Relaxed point defects in Cd5ZnO6 (C2/m)

Each is one defect in a periodic cell, named by the atoms that it adds and removes. Nearby atoms may have rearranged, and its site needn't be the most stable one. Unless it was free, the lattice is the bulk crystal's, which may come from another functional.

One interstitial Cu atom (Cd30CuO36Zn6, charge +3, atomic moments summing to 1.9 μB), relaxed in r2SCAN:
73
Lattice="-6.6338 -4.9304 -5.349 -6.6338 4.9304 -5.349 3.7695 0 -10.6991" pbc="T T T"
Zn -7.551 -0.002 -18.715
O -9.305 0.005 -17.54
O -6.653 -1.589 -17.39
O -6.655 1.605 -17.387
Cd -5.679 0.003 -16.061
Cd -2.855 -1.633 -16.033
Cd -2.85 1.631 -16.023
Cd -5.742 -3.185 -15.922
Cd -5.737 3.182 -15.908
O -1.803 -3.321 -14.651
O -7.718 0.007 -14.673
O -1.927 -0.011 -14.66
O -1.809 3.322 -14.653
O -4.669 -1.517 -14.647
O -4.668 1.508 -14.637
Cd -3.76 -3.28 -13.396
Cd -6.648 -1.6 -13.411
Cd -0.934 -1.631 -13.36
Zn -9.512 -0.002 -13.445
Cd -6.641 1.599 -13.403
Cd -0.946 1.638 -13.358
Cd -3.759 3.278 -13.392
Zn -3.798 0.001 -13.342
O -5.71 -3.398 -12.187
O -8.614 -1.522 -12.153
O -11.308 0.006 -12.182
O -8.619 1.527 -12.155
O -5.716 3.398 -12.191
O -2.894 -1.546 -12.078
O -5.601 -0.006 -12.117
O -2.892 1.54 -12.074
O 0.033 0.004 -12.03
Cd -7.527 -3.151 -10.917
Cd -7.522 3.15 -10.904
Cd -10.445 -1.603 -10.77
Cd -10.436 1.618 -10.761
Cd -1.918 -3.288 -10.727
Cd -4.74 -1.636 -10.727
Cd -7.632 0 -10.726
Cd -1.925 0 -10.666
Cd -4.734 1.638 -10.725
Cd -1.916 3.29 -10.728
Cd -13.125 -0.002 -10.585
O -3.784 -3.373 -9.394
O -6.631 -1.594 -9.399
O 1.833 0.004 -9.377
O -6.617 1.581 -9.405
O -3.775 3.386 -9.388
O -0.938 -1.542 -9.26
O -9.627 0.007 -9.27
O -3.979 -0.006 -9.254
O -0.932 1.536 -9.26
Cd -5.729 -3.305 -8.094
Cd -2.887 -1.648 -8.054
Zn -5.736 0.008 -8.121
Zn 0.037 0.001 -8.087
Cd -2.886 1.655 -8.06
Cd -5.726 3.299 -8.09
Cd -8.519 -1.625 -8.032
Cd -8.501 1.618 -8.024
O -4.843 -1.646 -6.792
O -7.408 -0.002 -6.826
O -4.851 1.637 -6.81
O -1.914 -0.003 -6.654
O -7.585 -3.301 -6.645
O -7.584 3.295 -6.625
Cd -4.014 0.014 -5.583
Cd 1.908 -0.005 -5.437
O -2.805 1.708 -4.069
O -2.752 -1.707 -4.038
Cu -2.061 0.018 -4.004
O -0.151 -0.012 -4.032
Zn -1.855 -0.009 -1.727

One interstitial Cu atom (Cd30CuO36Zn6, charge +2, atomic moments summing to 0.9 μB), loosely relaxed in r2SCAN:
73
Lattice="-6.6338 -4.9304 -5.349 -6.6338 4.9304 -5.349 3.7695 0 -10.6991" pbc="T T T"
Cd -9.355 -0.001 -21.251
Zn -7.531 -0.002 -18.712
O -9.305 -0.004 -17.517
O -6.626 -1.586 -17.385
O -6.627 1.576 -17.383
Cd -11.292 -0.001 -16.161
Cd -8.514 -1.642 -16.073
Cd -8.514 1.638 -16.074
Cd -2.82 -1.636 -16.009
Cd -5.663 -0.003 -16.035
Cd -2.824 1.632 -16.009
Cd -5.699 -3.22 -15.943
Cd -5.698 3.217 -15.944
O -7.7 -0.003 -14.663
O -1.846 -0.003 -14.691
O -1.8 -3.344 -14.623
O -4.647 -1.513 -14.626
O -4.649 1.513 -14.624
O -1.798 3.336 -14.626
Cd -3.754 -3.275 -13.379
Cd -0.907 -1.654 -13.36
Cd -6.628 -1.613 -13.394
Zn -9.484 0 -13.439
Cd -6.626 1.607 -13.395
Cd -0.91 1.647 -13.359
Cd -3.754 3.272 -13.38
Zn -3.791 -0.003 -13.335
O -8.589 -1.536 -12.159
O -11.309 -0.003 -12.215
O -8.586 1.526 -12.165
O -5.726 -3.406 -12.131
O -2.855 -1.537 -12.083
O -5.571 -0.005 -12.111
O 0.183 -0.002 -12.11
O -2.857 1.53 -12.081
O -5.725 3.398 -12.131
Cd -7.545 -3.193 -10.842
Cd -10.436 -1.584 -10.775
Cd -10.43 1.581 -10.768
Cd -7.545 3.186 -10.844
Cd -4.714 -1.637 -10.729
Cd -7.619 -0.005 -10.747
Cd -1.879 -0.004 -10.694
Cd -4.715 1.633 -10.733
O -3.777 -3.384 -9.409
O -6.606 -1.591 -9.401
O -6.604 1.584 -9.41
O -3.777 3.387 -9.407
O -0.908 -1.539 -9.295
O -9.588 -0.007 -9.276
O 1.82 0 -9.307
O -0.91 1.539 -9.294
O -3.974 -0.003 -9.226
Zn -5.78 0.011 -8.209
Cd -5.714 -3.305 -8.11
Cd -2.857 -1.678 -8.08
Zn 0.012 -0.002 -8.051
Cd -2.858 1.677 -8.084
Cd -5.721 3.309 -8.119
Cd -8.49 -1.618 -8.01
Cd -8.484 1.604 -8.003
O -4.796 -1.741 -6.789
O -7.328 -0.003 -6.83
O -4.813 1.727 -6.815
O -1.871 -0.003 -6.707
O -7.555 -3.274 -6.581
O -7.551 3.275 -6.575
Cd -4.074 0.006 -5.771
O -2.77 -1.794 -4.067
O -2.79 1.771 -4.092
Cu -2.408 -0.01 -4.013
O -0.445 0.002 -3.781
Zn -1.648 -0.002 -1.889

One interstitial P atom (Cd30O36PZn6, charge -1), loosely relaxed in r2SCAN:
73
Lattice="-6.6338 -4.9304 -5.349 -6.6338 4.9304 -5.349 3.7695 0 -10.6991" pbc="T T T"
Zn -7.595 0.051 -18.618
O -6.693 -1.594 -17.351
O -9.408 0.059 -17.372
O -6.679 1.519 -17.414
Cd -5.675 -3.289 -16.03
Cd -8.548 -1.636 -16.044
Cd -2.82 -1.619 -15.968
Cd -5.765 -0.035 -15.992
Cd -8.535 1.654 -15.982
Cd -2.813 4.854 -15.976
Cd -3.129 1.532 -15.79
O -1.851 -3.337 -14.66
O -4.725 -1.576 -14.655
O -4.897 1.661 -14.683
O -7.718 0.004 -14.592
O -1.844 3.556 -14.384
O -2.209 -0.086 -14.325
Cd -3.795 -3.305 -13.372
Cd -6.62 -1.64 -13.375
Zn -9.511 0.024 -13.403
Cd -0.98 1.65 -13.396
Cd -0.958 -1.682 -13.301
Cd -6.683 1.652 -13.314
Cd -3.809 3.305 -13.297
Zn -3.811 -0.108 -13.181
O -11.268 0.05 -12.152
O -5.761 -3.353 -12.065
O -8.49 -1.554 -12.087
O -5.528 0.01 -12.131
O 0.042 0.002 -12.065
O -8.643 1.549 -12.109
O -5.72 3.374 -12.08
O -2.9 -1.666 -12.001
O -2.918 1.605 -12.005
Cd -4.745 -4.91 -10.709
Cd -4.763 -1.712 -10.699
Cd 0.905 -1.603 -10.694
Cd -7.559 0.034 -10.736
Cd -1.893 -0.008 -10.708
Cd -10.309 -1.363 -10.592
Cd -4.744 1.632 -10.616
O -6.72 1.691 -9.529
O -3.812 -0.1 -9.414
O -3.779 -3.374 -9.294
O -0.912 -1.573 -9.304
O -6.617 -1.544 -9.344
O -0.871 1.565 -9.34
O -3.724 3.41 -9.302
O 1.763 -0.003 -9.24
O -9.516 0.063 -9.213
Zn -5.741 -0.289 -8.065
Cd -2.734 1.65 -8.099
Cd -5.763 3.434 -8.116
Cd -5.725 -3.3 -8.016
Cd -2.863 -1.633 -8.033
Zn 0.027 -0.004 -8.025
Cd -8.429 1.641 -7.969
Cd -8.543 -1.655 -7.94
O -4.937 1.433 -7.641
O -4.816 -1.614 -6.764
O -7.491 -0.065 -6.761
O -1.72 0.002 -6.839
O -7.682 3.494 -6.797
O -7.543 -3.363 -6.582
P -4.775 1.634 -6.044
Cd -0.954 -1.602 -5.407
Cd -1.042 1.666 -5.356
Cd -3.808 -3.278 -5.346
Cd -3.616 -0.194 -5.154
O -0.103 0.071 -4.012
O -2.797 -1.699 -3.942
O -2.637 1.478 -3.683
Zn -1.856 0.058 -2.532

One interstitial P atom (Cd30O36PZn6, charge +1), loosely relaxed in r2SCAN:
73
Lattice="-6.6338 -4.9304 -5.349 -6.6338 4.9304 -5.349 3.7695 0 -10.6991" pbc="T T T"
Zn -7.228 -0.72 -19.101
P -8.527 0.693 -18.104
O -6.614 -1.725 -17.417
O -7.252 1.495 -17.359
O -9.373 -0.112 -16.981
Cd -5.823 0.011 -16.065
O -1.824 -3.085 -15.083
O -1.911 3.171 -14.843
O -4.808 -1.522 -14.717
O -4.814 1.599 -14.738
O -7.715 0.039 -14.56
O -2.16 0.025 -14.609
Cd -3.903 -3.056 -13.426
Cd -1.068 -1.595 -13.448
Zn -9.504 -0.046 -13.366
Cd -0.983 1.494 -13.36
Cd -3.805 3.272 -13.377
Cd -6.648 -1.608 -13.339
Zn -3.832 0.071 -13.342
Cd -6.622 1.671 -13.311
O -8.551 -1.572 -12.101
O -11.247 -0.066 -12.13
O 0.091 -0.094 -12.108
O -5.545 0.041 -12.122
O -8.577 1.604 -12.06
O -2.897 1.657 -12.092
O -5.744 -3.359 -12.046
O -2.913 -1.389 -11.977
O -5.713 3.398 -12.026
Cd -10.381 1.615 -10.762
Cd -4.751 -1.619 -10.68
Cd -13.215 0.015 -10.66
Cd -7.546 -0.014 -10.733
Cd -1.893 0.055 -10.659
Cd 0.971 1.584 -10.691
Cd -4.722 1.68 -10.677
Cd -7.587 3.288 -10.671
Cd 0.954 -1.58 -10.631
Cd -1.82 3.17 -10.549
Cd -1.996 -3.063 -10.3
O -9.453 -0.082 -9.377
O -6.571 -1.579 -9.341
O -3.873 0.02 -9.296
O -6.591 1.53 -9.322
O -0.855 1.537 -9.28
O -3.761 3.339 -9.266
O -3.836 -3.366 -9.203
O -0.85 -1.462 -9.2
O 1.846 0.002 -9.209
Zn -5.659 0.019 -8.09
Cd -8.561 1.622 -8.08
Cd -8.428 -1.752 -8.042
Cd -2.84 1.613 -8.01
Cd -5.729 3.263 -8.01
Cd -5.705 -3.301 -7.948
Cd -2.883 -1.569 -7.935
Zn 0.026 0.021 -7.934
O -7.665 -3.488 -6.765
O -4.859 -1.438 -6.831
O -7.679 0.015 -6.779
O -4.83 1.499 -6.775
O -1.788 0.018 -6.712
O -7.695 3.303 -6.731
Cd -3.781 3.156 -5.516
Cd -6.714 -1.549 -5.444
Cd -6.707 1.592 -5.414
Cd -3.837 -0.039 -5.342
Cd -0.954 1.636 -5.317
Cd 1.819 0.015 -5.245
O -2.873 1.57 -4.016
O -2.814 -1.574 -3.921
O -0.158 -0.014 -3.889
Zn -1.9 -0.081 -2.646

One interstitial P atom (Cd30O36PZn6, charge +3), loosely relaxed in r2SCAN:
73
Lattice="-6.6338 -4.9304 -5.349 -6.6338 4.9304 -5.349 3.7695 0 -10.6991" pbc="T T T"
Zn -7.159 0.774 -19.027
P -8.254 -1.136 -17.841
O -8.837 0.299 -17.769
O -6.695 -1.135 -17.715
O -6.545 1.75 -17.402
Cd -2.932 1.539 -16.079
Cd -2.843 -4.892 -16.025
Cd -5.735 0.016 -16.027
Cd -8.485 1.675 -15.955
O -1.865 -3.256 -14.82
O -4.769 -1.585 -14.698
O -7.72 -0.064 -14.677
O -2.1 -0.086 -14.704
O -4.752 1.496 -14.714
O -1.868 3.376 -14.013
Cd -3.822 -3.274 -13.398
Zn -3.893 -0.111 -13.395
Cd -1.002 1.339 -13.428
Cd -6.697 1.569 -13.368
Cd -6.653 -1.698 -13.316
Cd -1.001 -1.551 -13.338
Zn -9.514 -0.004 -13.337
Cd -4.071 3.064 -13.345
O -3.026 1.262 -12.181
O -5.713 -3.464 -12.064
O -8.612 -1.591 -12.125
O -5.636 -0.058 -12.121
O -11.309 0.022 -12.054
O 0.157 0.046 -12.084
O -8.58 1.555 -12.128
O -2.879 -1.707 -12.032
O -5.768 3.35 -11.986
Cd -4.736 -1.689 -10.703
Cd -10.421 -1.597 -10.677
Cd 0.961 -1.596 -10.664
Cd -1.948 -0.063 -10.666
Cd -7.57 -0.005 -10.746
Cd -4.774 1.572 -10.696
Cd -7.62 3.262 -10.657
Cd 0.97 1.566 -10.607
Cd -2.042 3.004 -10.27
O -6.584 -1.617 -9.393
O -9.503 0.084 -9.435
O -3.747 -3.425 -9.319
O -0.865 -1.551 -9.269
O -0.853 1.446 -9.259
O -6.557 1.54 -9.308
O 1.904 -0.063 -9.203
O -3.921 0.012 -9.244
O -3.869 3.38 -9.219
Cd -8.494 -1.635 -8.123
Zn -5.732 -0.071 -8.096
Cd -5.717 -3.297 -8.019
Cd -2.85 -1.643 -8.049
Cd -8.386 1.748 -8.009
Cd -5.717 3.284 -7.952
Zn -0.038 -0.036 -7.942
Cd -2.944 1.569 -7.887
O -7.491 -0.026 -6.864
O -4.814 -1.509 -6.818
O -7.712 -3.335 -6.728
O -1.801 -0.033 -6.725
O -7.531 3.363 -6.564
O -4.799 1.671 -6.538
Cd -3.777 -3.167 -5.512
Cd -6.684 -1.645 -5.441
Cd -3.808 -0.021 -5.362
Cd -0.983 1.628 -5.351
Cd 1.764 -0.02 -5.227
O -2.88 1.624 -3.974
O -2.83 -1.545 -3.925
O -0.21 -0.005 -3.857
Zn -1.902 0.056 -2.658

One interstitial P atom (Cd30O36PZn6, charge +5), loosely relaxed in r2SCAN:
73
Lattice="-6.6338 -4.9304 -5.349 -6.6338 4.9304 -5.349 3.7695 0 -10.6991" pbc="T T T"
Zn -7.29 0.536 -19.078
O -6.685 1.552 -17.512
O -7.013 -1.575 -17.37
O -9.221 -0.249 -17.355
Cd -5.697 -0.005 -16.13
Cd -8.472 1.647 -15.961
Cd -8.551 -1.611 -15.245
O -1.903 -3.283 -14.753
O -4.676 1.544 -14.778
O -4.78 -1.629 -14.743
O -7.448 0.114 -14.698
O -2.236 -0.066 -14.574
O -1.736 3.602 -14.104
Zn -3.967 -0.068 -13.618
Cd -0.793 1.25 -13.631
Cd -4.323 3.252 -13.483
Cd -3.793 -3.274 -13.376
Cd -6.531 -1.654 -13.255
Cd -1.029 -1.619 -13.346
Cd -6.692 1.622 -13.286
Zn -9.588 0.123 -13.168
P -1.816 3.473 -12.561
O -8.585 -1.434 -12.273
O -5.339 0.052 -12.2
O -2.576 2.173 -12.194
O -5.698 -3.481 -12.095
O -11.353 0.029 -11.991
O 0.018 -0.002 -12.042
O -8.593 1.607 -12.015
O -2.826 -1.749 -11.937
O -5.78 3.299 -11.901
Cd -4.688 -1.666 -10.701
Cd 0.898 -1.656 -10.743
Cd -10.369 -1.602 -10.734
Cd -7.566 0.001 -10.719
Cd -1.889 -0.029 -10.66
Cd -4.756 1.614 -10.658
Cd 0.908 1.595 -10.664
Cd -7.619 3.282 -10.627
Cd -4.811 4.9 -10.59
O -6.554 -1.619 -9.452
O -9.492 0.013 -9.377
O -3.808 -0.003 -9.345
O 1.932 0.05 -9.333
O -0.891 1.488 -9.263
O -3.944 3.241 -9.29
O -3.678 -3.521 -9.214
O -0.78 -1.519 -9.212
O -6.553 1.434 -9.237
Cd -8.512 -1.658 -8.103
Cd -2.826 -1.645 -8.066
Zn -5.761 -0.102 -8.111
Cd -5.723 -3.3 -8.037
Zn -0.128 0.05 -7.958
Cd -8.455 1.691 -8.049
Cd -5.732 3.261 -7.959
Cd -2.951 1.567 -7.911
O -7.746 -3.369 -6.803
O -4.848 -1.485 -6.847
O -7.565 -0.073 -6.814
O -1.811 -0.001 -6.73
O -7.634 3.357 -6.671
O -4.794 1.655 -6.528
Cd -6.666 -4.897 -5.378
Cd -3.814 -3.145 -5.439
Cd -6.685 -1.674 -5.433
Cd -3.76 -0.037 -5.438
Cd -6.684 1.558 -5.429
Cd -0.913 1.605 -5.357
O -2.792 1.674 -4.081
O -2.857 -1.482 -3.923
O -0.155 -0.026 -3.874
Zn -1.821 -0.034 -2.641

One interstitial P atom (Cd30O36PZn6, atomic moments summing to 0.8 μB), loosely relaxed in r2SCAN:
73
Lattice="-6.6338 -4.9304 -5.349 -6.6338 4.9304 -5.349 3.7695 0 -10.6991" pbc="T T T"
Zn -7.593 0.058 -18.617
O -9.395 0.046 -17.394
O -6.688 1.524 -17.4
O -6.688 -1.598 -17.346
Cd -5.662 -3.286 -16.027
Cd -2.825 -1.619 -15.977
Cd -5.79 -0.038 -15.98
Cd -8.542 1.652 -15.984
Cd -2.826 4.867 -15.985
Cd -3.232 1.554 -15.815
O -1.852 -3.337 -14.663
O -4.714 -1.549 -14.646
O -7.743 -0.013 -14.572
O -4.929 1.66 -14.646
O -2.171 -0.052 -14.398
O -1.779 3.545 -14.44
Cd -3.792 -3.297 -13.374
Cd -6.634 -1.641 -13.361
Zn -9.522 0.005 -13.385
Cd -0.978 1.647 -13.374
Cd -0.953 -1.67 -13.317
Cd -6.706 1.651 -13.302
Cd -3.796 3.309 -13.314
Zn -3.806 -0.099 -13.212
O -5.755 -3.359 -12.081
O -11.261 -0.018 -12.111
O -5.547 -0.004 -12.127
O 0.05 0.012 -12.076
O -8.653 1.537 -12.095
O -5.728 3.386 -12.084
O -8.558 -1.592 -12.041
O -2.891 -1.639 -12.024
O -2.926 1.591 -12.039
Cd -4.739 -4.915 -10.711
Cd -4.75 -1.708 -10.71
Cd 0.884 -1.595 -10.694
Cd -7.563 0.022 -10.729
Cd -1.896 -0.005 -10.709
Cd -1.919 3.289 -10.695
Cd -4.741 1.631 -10.645
Cd -10.295 -1.408 -10.525
O -6.691 1.661 -9.496
O -3.833 -0.091 -9.397
O -3.786 -3.381 -9.287
O -6.605 -1.568 -9.338
O -0.923 -1.562 -9.297
O 1.785 -0.007 -9.251
O -0.851 1.558 -9.335
O -3.736 3.392 -9.307
O -9.499 0.071 -9.199
Zn -5.746 -0.269 -8.114
Cd -2.711 1.638 -8.12
Cd -5.783 3.434 -8.136
Cd -5.696 -3.301 -7.99
Cd -2.858 -1.64 -8.034
Zn 0.03 -0.01 -8.021
Cd -8.443 1.65 -7.964
Cd -8.53 -1.651 -7.932
O -4.896 1.445 -7.595
O -7.456 -0.051 -6.779
O -1.754 -0.002 -6.802
O -7.69 3.503 -6.794
O -4.784 -1.555 -6.728
O -7.542 -3.353 -6.615
P -4.853 1.623 -6.037
Cd -0.938 -1.629 -5.392
Cd -3.802 -3.285 -5.329
Cd -0.993 1.664 -5.349
Cd -3.558 -0.165 -5.185
O -0.107 0.077 -3.998
O -2.786 -1.682 -3.935
O -2.667 1.508 -3.737
Zn -1.869 0.074 -2.557

One interstitial S atom (Cd30O36SZn6, charge -2), loosely relaxed in r2SCAN:
73
Lattice="-6.6338 -4.9304 -5.349 -6.6338 4.9304 -5.349 3.7695 0 -10.6991" pbc="T T T"
Cd -9.476 -0.004 -21.34
Zn -7.615 0.154 -18.672
O -6.693 1.547 -17.443
O -6.702 -1.597 -17.342
O -9.459 0.084 -17.325
Cd -3.12 1.544 -16.082
Cd -8.551 -1.614 -16.038
Cd -2.877 -1.616 -15.989
Cd -5.765 -0.021 -16.008
O -1.816 -3.242 -14.662
O -4.843 -1.648 -14.681
O -4.841 1.642 -14.721
O -7.709 0.034 -14.598
O -2.421 -0.191 -14.37
O -2.015 3.828 -14.357
Zn -9.522 0.077 -13.476
Cd -3.785 -3.302 -13.391
Cd -6.664 -1.667 -13.393
Cd -0.982 -1.574 -13.374
Cd -6.662 1.65 -13.334
Cd -3.837 3.297 -13.327
Zn -3.908 -0.06 -13.216
Cd -1.04 1.674 -13.232
O -11.27 0.073 -12.185
O -5.77 -3.37 -12.071
O -8.468 -1.616 -12.062
O -5.559 0.005 -12.132
O 0.057 0.001 -12.076
O -8.659 1.517 -12.124
O -5.715 3.325 -12.086
O -2.9 -1.682 -12.003
O -2.943 1.61 -11.987
Cd -10.249 -1.247 -10.786
Cd -7.539 -0.004 -10.754
Cd -1.901 -3.264 -10.67
Cd -4.759 -1.714 -10.721
Cd 0.899 -1.618 -10.687
Cd -1.896 -0.025 -10.721
Cd 0.935 1.63 -10.692
Cd -7.547 3.296 -10.738
Cd -4.733 4.916 -10.71
Cd -4.737 1.626 -10.567
O -3.761 -0.126 -9.471
O -6.744 1.63 -9.538
O -3.799 -3.361 -9.301
O -0.902 -1.591 -9.308
O -6.547 -1.493 -9.304
O -0.943 1.542 -9.315
O -3.664 3.431 -9.299
O 1.685 0.021 -9.233
O -9.55 0.079 -9.223
Cd -2.863 -1.673 -8.098
Zn -5.738 -0.172 -8.074
Zn 0 0.002 -8.062
Cd -2.83 1.621 -8.062
Cd -5.785 -3.307 -8.047
Cd -8.572 -1.655 -7.988
Cd -8.494 1.656 -8.044
Cd -5.677 3.272 -8.02
O -4.885 1.379 -7.495
O -4.799 -1.615 -6.762
O -1.709 -0.063 -6.84
O -7.565 -0.05 -6.782
O -7.681 3.411 -6.748
O -7.511 -3.341 -6.535
Cd -3.568 -0.206 -5.521
Cd -3.812 -3.238 -5.35
Cd -0.917 1.606 -5.354
S -4.631 1.716 -4.872
O -2.786 -1.587 -3.964
O 0.064 -0.104 -3.977
O -2.228 1.423 -3.678
Zn -1.837 -0.092 -2.614

One interstitial S atom (Cd30O36SZn6), loosely relaxed in r2SCAN:
73
Lattice="-6.6338 -4.9304 -5.349 -6.6338 4.9304 -5.349 3.7695 0 -10.6991" pbc="T T T"
Zn -7.324 -0.413 -18.956
S -8.93 0.544 -17.789
O -6.682 -1.63 -17.439
O -6.472 1.808 -17.312
O -9.814 -0.643 -17.119
Cd -5.778 0.043 -16.12
Cd -2.823 -4.877 -16.013
O -1.881 -3.125 -14.933
O -4.859 -1.551 -14.82
O -2.039 0.018 -14.655
O -1.878 3.3 -14.736
O -7.747 -0.011 -14.593
O -4.715 1.442 -14.635
Cd -3.994 -3.057 -13.524
Cd -3.909 3.151 -13.479
Cd -0.99 -1.682 -13.372
Zn -9.509 -0.025 -13.373
Cd -0.987 1.572 -13.384
Cd -6.662 -1.618 -13.343
Zn -3.781 0.071 -13.332
Cd -6.65 1.615 -13.322
O -2.958 -1.397 -12.151
O -5.755 -3.372 -12.057
O -8.564 -1.571 -12.075
O -11.227 -0.001 -12.131
O -5.604 0 -12.091
O 0.099 0.008 -12.145
O -2.887 1.546 -12.057
O -8.6 1.561 -12.067
O -5.82 3.339 -12.05
Cd -7.605 -3.279 -10.685
Cd -4.72 -1.65 -10.703
Cd 0.99 -1.545 -10.675
Cd -7.564 -0.006 -10.704
Cd -1.908 -0.006 -10.692
Cd 0.93 1.613 -10.743
Cd -4.733 1.671 -10.688
Cd -1.807 -3.115 -10.451
Cd -1.823 3.121 -10.529
O -3.766 -3.351 -9.312
O -6.571 -1.582 -9.347
O -9.542 -0.022 -9.325
O -3.898 0.005 -9.298
O -0.87 1.5 -9.266
O -6.593 1.552 -9.321
O -0.892 -1.51 -9.239
O 1.773 -0.008 -9.242
O -3.773 3.322 -9.22
Zn -5.675 0.004 -8.053
Cd -5.683 -3.279 -7.989
Cd -8.462 -1.696 -8.046
Cd -2.865 -1.611 -7.98
Zn 0.004 -0.001 -7.955
Cd -2.857 1.601 -7.991
Cd -8.508 1.677 -8.034
Cd -5.702 3.274 -7.995
O -7.648 -3.417 -6.77
O -4.794 -1.501 -6.801
O -7.491 -0.004 -6.832
O -1.791 0.011 -6.737
O -4.806 1.524 -6.731
O -7.548 3.398 -6.681
Cd -3.778 -3.264 -5.381
Cd -6.67 -1.557 -5.421
Cd -6.668 1.62 -5.388
Cd -3.791 3.23 -5.446
Cd -0.984 -1.654 -5.331
Cd -3.823 -0.015 -5.323
Cd 1.722 0 -5.205
O -2.838 1.616 -4.01
O -2.785 -1.526 -3.948
O -0.165 0.008 -3.887
Zn -1.897 -0.024 -2.65

One interstitial S atom (Cd30O36SZn6, charge +2), loosely relaxed in r2SCAN:
73
Lattice="-6.6338 -4.9304 -5.349 -6.6338 4.9304 -5.349 3.7695 0 -10.6991" pbc="T T T"
Zn -7.163 0.765 -19.091
S -8.503 -0.689 -18.149
O -7.256 -1.457 -17.422
O -6.631 1.688 -17.408
O -9.328 0.102 -17.041
Cd -5.795 -0.032 -16.06
O -1.846 3.083 -14.987
O -1.917 -3.235 -14.786
O -4.807 -1.626 -14.742
O -4.789 1.477 -14.722
O -7.704 -0.061 -14.588
O -2.164 -0.054 -14.595
Cd -1.027 1.545 -13.45
Cd -3.812 -3.241 -13.373
Zn -3.838 -0.069 -13.366
Zn -9.494 0.021 -13.366
Cd -3.969 3.033 -13.42
Cd -6.622 -1.679 -13.299
Cd -0.972 -1.499 -13.347
Cd -6.647 1.583 -13.34
O -2.875 -1.64 -12.065
O -11.243 0.037 -12.112
O -5.512 -0.045 -12.135
O 0.097 0.082 -12.078
O -8.544 1.536 -12.104
O -5.694 -3.419 -12.032
O -8.568 -1.632 -12.035
O -2.892 1.503 -12.004
O -5.73 3.35 -12.025
Cd -10.393 -1.65 -10.738
Cd -4.709 -1.684 -10.674
Cd 0.984 -1.61 -10.689
Cd -13.207 -0.035 -10.673
Cd -7.543 -0.008 -10.725
Cd -1.891 -0.038 -10.669
Cd -4.743 1.604 -10.675
Cd -7.586 3.272 -10.657
Cd 0.989 1.535 -10.598
Cd -4.814 4.904 -10.582
Cd -1.806 -3.165 -10.54
Cd -1.974 3.043 -10.304
O -9.459 0.014 -9.35
O -3.737 -3.363 -9.281
O -6.557 -1.537 -9.315
O -0.82 -1.539 -9.266
O -3.835 -0.018 -9.301
O -6.558 1.558 -9.34
O 1.915 -0.05 -9.186
O -0.826 1.45 -9.209
O -3.811 3.369 -9.197
Cd -8.516 -1.655 -8.077
Zn -5.633 -0.034 -8.088
Cd -5.704 -3.283 -8.013
Cd -2.823 -1.631 -8.013
Cd -8.393 1.725 -8.03
Cd -5.693 3.279 -7.951
Zn 0.027 -0.037 -7.925
Cd -2.869 1.563 -7.924
O -4.816 -1.52 -6.771
O -7.67 -0.038 -6.763
O -4.853 1.427 -6.806
O -7.657 3.461 -6.759
O -7.678 -3.324 -6.717
O -1.783 -0.041 -6.707
Cd -3.775 -3.185 -5.521
Cd -6.68 -1.619 -5.405
Cd -6.695 1.532 -5.426
Cd -3.804 0.005 -5.344
Cd -0.939 1.624 -5.323
O -2.88 -1.633 -4.009
O -0.147 -0.004 -3.883
O -2.795 1.534 -3.912
Zn -1.867 0.068 -2.625

One interstitial S atom (Cd30O36SZn6, charge +4), loosely relaxed in r2SCAN:
73
Lattice="-6.6338 -4.9304 -5.349 -6.6338 4.9304 -5.349 3.7695 0 -10.6991" pbc="T T T"
Zn -6.894 1.138 -19.274
S -8 -0.613 -18.417
O -7.063 -1.494 -17.57
O -9.205 -0.282 -17.536
O -6.614 1.699 -17.374
Cd -5.722 0.004 -16.054
Cd -2.9 1.56 -16.05
Cd -2.869 -4.864 -16.019
Cd -8.507 1.65 -15.975
Cd -5.665 3.303 -15.988
O -7.676 -0.064 -14.758
O -1.958 -3.223 -14.749
O -4.797 -1.603 -14.711
O -4.715 1.52 -14.676
O -2.185 -0.011 -14.567
O -1.88 3.423 -14.209
Cd -3.84 -3.261 -13.36
Zn -9.463 -0.035 -13.411
Zn -3.911 -0.048 -13.428
Cd -6.676 1.577 -13.391
Cd -6.641 -1.689 -13.333
Cd -1.045 -1.461 -13.27
Cd -0.985 1.404 -13.334
Cd -4.066 3.092 -13.269
O -8.578 -1.576 -12.157
O -5.518 -0.027 -12.163
O -8.56 1.499 -12.183
O 0.251 0.01 -12.111
O -5.723 -3.463 -12.04
O -2.878 -1.716 -11.982
O -11.37 0.001 -12.035
O -2.845 1.565 -11.969
O -5.828 3.335 -11.951
Cd -7.546 -0.003 -10.751
Cd -4.75 -1.687 -10.693
Cd -10.382 -1.634 -10.735
Cd -4.762 1.596 -10.671
Cd -1.952 -0.057 -10.618
Cd 0.984 1.532 -10.563
Cd -7.669 3.228 -10.641
Cd -1.974 3.061 -10.408
O -6.589 -1.621 -9.385
O -9.425 -0.047 -9.437
O -3.756 -3.44 -9.299
O -0.863 -1.557 -9.275
O -3.899 -0.003 -9.259
O -6.516 1.485 -9.263
O -0.858 1.455 -9.257
O 1.909 -0.068 -9.174
O -3.815 3.4 -9.246
Cd -8.5 -1.63 -8.091
Cd -2.836 -1.642 -8.062
Zn -5.675 -0.057 -8.089
Cd -5.737 -3.294 -8.047
Cd -5.676 3.281 -7.961
Zn -0.05 -0.041 -7.927
Cd -2.902 1.583 -7.934
Cd -8.281 1.769 -7.943
O -4.851 -1.464 -6.815
O -7.61 -0.03 -6.76
O -7.699 -3.281 -6.716
O -1.832 -0.044 -6.698
O -4.797 1.622 -6.566
O -7.522 3.368 -6.556
Cd -3.815 -3.193 -5.697
Cd -6.673 -1.61 -5.387
Cd -3.792 -0.036 -5.326
Cd -0.997 1.625 -5.345
Cd 1.731 -0.032 -5.215
O -2.988 -1.854 -4.013
O -2.899 1.589 -3.953
O -0.285 -0.054 -3.83
Zn -1.852 0.131 -2.579
